Relaxed structures: Pm-3m ScAl3(100) on Cmcm AgCuS(010)

2 cells of ScAl3(100) on 1 of AgCuS(010), with [010] along [100]; the film is strained by −0.6% and −3.6% in the plane and +1.5% along its normal. The learned potential PET-MAD placed the film on the substrate, for up to three pairs of terminations. DFT then relaxed up to 6 Å on each side of the interface, with the rest of the substrate held and the rest of the film rigid, and the same atoms of each slab alone.

The interface (14 Ag, 18 Al, 14 Cu, 14 S and 6 Sc atoms), relaxed in r2SCAN+rVV10:
66
Lattice="3.9339 0 0 0 8.1124 0 0 0 48" pbc="T T F"
S 0.013 6.081 6.77
Cu 1.98 6.078 7.827
Ag 0.013 4.114 8.191
Ag 0.008 8.044 8.195
Cu 1.973 2.011 8.722
S 0.005 2.028 9.477
S 1.974 6.084 10.172
Cu 0.008 6.078 11.252
Ag 1.974 4.082 11.574
Ag 1.966 8.078 11.588
Cu 3.933 2.024 11.8
S 1.967 2.028 12.893
S 0 6.084 13.529
Cu 1.967 6.084 14.614
Ag 0 0 14.891
Ag 0 4.056 14.891
Cu 1.967 2.028 15.167
S 0 2.028 16.252
S 1.967 6.084 16.889
Cu 0 6.084 17.974
Ag 1.967 0 18.25
Ag 1.967 4.056 18.25
Cu 0 2.028 18.526
S 1.967 2.028 19.611
S 0 6.084 20.248
Cu 1.967 6.084 21.333
Ag 0 0 21.609
Ag 0 4.056 21.609
Cu 1.967 2.028 21.885
S 0 2.028 22.97
S 1.967 6.084 23.607
Cu 0.022 5.899 24.61
Ag 2.005 3.821 24.656
Cu 0.091 1.878 25.246
Ag 1.979 7.891 25.255
S 2.051 1.94 26.342
S 3.643 5.424 26.79
Cu 1.656 4.578 27.372
Cu 1.643 2.331 28.574
Ag 2.673 6.716 28.76
S 0.547 0.414 29.084
Ag 3.596 3.968 29.095
Al 3.598 1.692 30.876
Al 1.606 3.668 30.858
Al 1.591 7.686 31.014
Al 3.551 5.688 31.068
Al 3.578 3.661 32.999
Al 3.583 7.72 33.003
Sc 1.629 1.636 33.054
Sc 1.581 5.664 33.091
Al 3.579 1.616 35.118
Al 1.607 3.645 35.12
Al 3.571 5.672 35.14
Al 1.603 7.705 35.118
Sc 1.609 1.619 37.191
Al 3.577 3.647 37.186
Sc 1.609 5.675 37.191
Al 3.577 7.704 37.186
Al 3.576 1.624 39.28
Al 1.609 3.649 39.28
Al 3.576 5.68 39.28
Al 1.609 7.705 39.28
Sc 1.606 1.621 41.321
Al 3.573 3.651 41.331
Sc 1.606 5.677 41.321
Al 3.573 7.707 41.331

The slab of Cmcm AgCuS(010) alone (14 Ag, 14 Cu and 14 S atoms), relaxed in r2SCAN+rVV10:
42
Lattice="3.9339 0 0 0 8.1124 0 0 0 36" pbc="T T F"
S 0.013 6.081 6.546
Cu 1.98 6.078 7.603
Ag 0.013 4.114 7.967
Ag 0.008 8.044 7.971
Cu 1.973 2.011 8.498
S 0.005 2.028 9.252
S 1.974 6.084 9.948
Cu 0.008 6.078 11.027
Ag 1.974 4.082 11.35
Ag 1.966 8.078 11.364
Cu 3.933 2.024 11.576
S 1.967 2.028 12.668
S 0 6.084 13.305
Cu 1.967 6.084 14.39
Ag 0 0 14.666
Ag 0 4.056 14.666
Cu 1.967 2.028 14.942
S 0 2.028 16.028
S 1.967 6.084 16.664
Cu 0 6.084 17.749
Ag 1.967 0 18.026
Ag 1.967 4.056 18.026
Cu 0 2.028 18.302
S 1.967 2.028 19.387
S 0 6.084 20.023
Cu 1.967 6.084 21.109
Ag 0 0 21.385
Ag 0 4.056 21.385
Cu 1.967 2.028 21.661
S 0 2.028 22.746
S 1.967 6.084 23.383
Ag 1.96 3.705 24.02
Cu 0.014 5.807 24.521
Cu 3.906 1.9 25.061
Ag 1.938 7.893 25.08
S 1.939 2.05 26.085
Cu 1.871 4.429 26.593
S 3.84 5.507 26.792
Ag 3.872 7.673 27.82
Ag 3.866 3.52 28.275
Cu 1.908 1.54 28.437
S 3.877 1.375 29.42

The strained slab of Pm-3m ScAl3(100) alone (18 Al and 6 Sc atoms), relaxed in r2SCAN+rVV10:
24
Lattice="3.9339 0 0 0 8.1124 0 0 0 24" pbc="T T F"
Al 3.591 1.665 6.778
Al 1.624 3.693 6.786
Al 3.591 5.721 6.778
Al 1.624 7.749 6.786
Al 3.591 3.693 8.827
Al 3.591 7.749 8.827
Sc 1.624 1.665 8.91
Sc 1.624 5.721 8.91
Al 3.591 1.665 10.99
Al 1.624 3.692 10.986
Al 3.591 5.721 10.99
Al 1.624 7.749 10.986
Sc 1.624 1.664 13.061
Al 3.592 3.693 13.057
Sc 1.624 5.721 13.061
Al 3.592 7.749 13.057
Al 3.591 1.67 15.15
Al 1.624 3.695 15.15
Al 3.591 5.726 15.15
Al 1.624 7.751 15.15
Sc 1.621 1.667 17.192
Al 3.588 3.696 17.201
Sc 1.621 5.723 17.192
Al 3.588 7.753 17.201

The interface (14 Ag, 18 Al, 14 Cu, 14 S and 6 Sc atoms), relaxed in r2SCAN+rVV10:
66
Lattice="3.9339 0 0 0 8.1124 0 0 0 48" pbc="T T F"
S 0.013 6.081 6.762
Cu 1.98 6.078 7.819
Ag 0.013 4.114 8.183
Ag 0.008 8.044 8.187
Cu 1.973 2.011 8.714
S 0.005 2.028 9.469
S 1.974 6.084 10.164
Cu 0.008 6.078 11.243
Ag 1.974 4.082 11.566
Ag 1.966 8.078 11.58
Cu 3.933 2.024 11.792
S 1.967 2.028 12.885
S 0 6.084 13.521
Cu 1.967 6.084 14.606
Ag 0 0 14.883
Ag 0 4.056 14.883
Cu 1.967 2.028 15.159
S 0 2.028 16.244
S 1.967 6.084 16.881
Cu 0 6.084 17.966
Ag 1.967 0 18.242
Ag 1.967 4.056 18.242
Cu 0 2.028 18.518
S 1.967 2.028 19.603
S 0 6.084 20.24
Cu 1.967 6.084 21.325
Ag 0 0 21.601
Ag 0 4.056 21.601
Cu 1.967 2.028 21.877
S 0 2.028 22.962
S 1.967 6.084 23.599
Ag 1.953 3.732 24.264
Cu 0.018 5.99 24.688
Cu 3.891 1.998 25.305
Ag 1.859 7.944 25.437
S 1.919 2.158 26.38
Ag 1.685 4.65 26.898
S 3.712 6.432 26.912
Ag 1.742 7.038 28.646
Cu 1.786 2.851 28.788
Cu 3.683 4.991 28.812
S 3.771 1.175 29.129
Al 1.741 5.055 30.496
Sc 3.714 7.168 30.747
Al 1.746 1.049 30.848
Sc 3.718 3.065 30.79
Al 3.708 5.123 32.75
Al 1.743 3.096 32.815
Al 1.741 7.137 32.792
Al 3.711 1.055 32.866
Al 1.739 1.065 34.869
Sc 3.706 3.1 34.872
Al 1.738 5.12 34.885
Sc 3.706 7.141 34.875
Al 3.703 1.064 36.945
Al 1.74 3.093 36.943
Al 3.703 5.12 36.945
Al 1.74 7.149 36.943
Sc 3.704 3.091 38.994
Sc 3.704 7.148 38.994
Al 1.738 1.065 39.054
Al 1.738 5.121 39.054
Al 3.704 1.063 41.134
Al 1.737 3.094 41.143
Al 3.704 5.12 41.134
Al 1.737 7.151 41.143

The strained slab of Pm-3m ScAl3(100) alone (18 Al and 6 Sc atoms), relaxed in r2SCAN+rVV10:
24
Lattice="3.9339 0 0 0 8.1124 0 0 0 24" pbc="T T F"
Sc 3.49 3.205 6.733
Sc 3.49 7.261 6.733
Al 1.523 1.177 6.871
Al 1.523 5.233 6.871
Al 3.489 1.177 8.835
Al 1.523 3.205 8.835
Al 3.489 5.233 8.835
Al 1.523 7.261 8.835
Al 1.522 1.177 10.927
Sc 3.49 3.205 10.919
Al 1.522 5.233 10.927
Sc 3.49 7.261 10.919
Al 3.487 1.176 13.002
Al 1.524 3.205 13
Al 3.487 5.232 13.002
Al 1.524 7.261 13
Al 1.522 1.177 15.111
Sc 3.488 3.204 15.051
Al 1.522 5.233 15.111
Sc 3.488 7.26 15.051
Al 3.488 1.176 17.191
Al 1.521 3.207 17.2
Al 3.488 5.232 17.191
Al 1.521 7.263 17.2
